Relaxed crystal structures

Co3Se2 (P42/nnm), relaxed in r2SCAN:
{"group": "P4_2/nnm", "origin": 2, "cell": {"a": 5.242, "c": 5.915}, "sites": [["Co", "2a", 0.25, 0.75, 0.25], ["Co", "4c", 0.25, 0.25, 0.25], ["Se", "4e", 0, 0, 0.5]]}

Co3Se2 (C2), relaxed in r2SCAN:
{"group": "C2", "cell": {"a": 5.967, "b": 6.1, "c": 4.47, "beta": 91.88}, "sites": [["Co", "2a", 0, 0, 0], ["Co", "4c", 0.1343, 0.3558, 0.7326], ["Se", "4c", 0.2344, 0.7456, 0.7528]]}

CoMnSe4 (P2/m), relaxed in r2SCAN:
{"group": "P2/m", "cell": {"a": 5.094, "b": 3.805, "c": 6.163, "beta": 90.76}, "sites": [["Mn", "1a", 0, 0, 0], ["Co", "1h", 0.5, 0.5, 0.5], ["Se", "2m", 0.1978, 0, 0.3935], ["Se", "2n", 0.3205, 0.5, 0.8721]]}

CoRhSe4 (P2/m), relaxed in r2SCAN:
{"group": "P2/m", "cell": {"a": 4.919, "b": 3.756, "c": 6.002, "beta": 89.97}, "sites": [["Rh", "1a", 0, 0, 0], ["Co", "1h", 0.5, 0.5, 0.5], ["Se", "2m", 0.205, 0, 0.3815], ["Se", "2n", 0.299, 0.5, 0.8729]]}

CoTeSe (Pmn21), relaxed in r2SCAN:
{"group": "Pmn2_1", "cell": {"a": 3.815, "b": 5.092, "c": 6.137}, "sites": [["Co", "2a", 0, 0.7632, 0], ["Se", "2a", 0, 0.9613, 0.3684], ["Te", "2a", 0, 0.5375, 0.6279]]}

CoTeSe (P2/m), relaxed in r2SCAN:
{"group": "P2/m", "cell": {"a": 5.151, "b": 3.782, "c": 6.131, "beta": 94.09}, "sites": [["Co", "1a", 0, 0, 0], ["Co", "1h", 0.5, 0.5, 0.5], ["Se", "2m", 0.2285, 0, 0.3613], ["Te", "2n", 0.2729, 0.5, 0.8589]]}

Co3Se4 (C2/m), relaxed in r2SCAN:
{"group": "I2/m", "cell": {"a": 6.18, "b": 3.57, "c": 10.708, "beta": 89.57}, "sites": [["Co", "2a", 0, 0, 0], ["Co", "4i", 0.9894, 0, 0.2544], ["Se", "4i", 0.3334, 0, 0.3634], ["Se", "4i", 0.3303, 0, 0.8663]]}
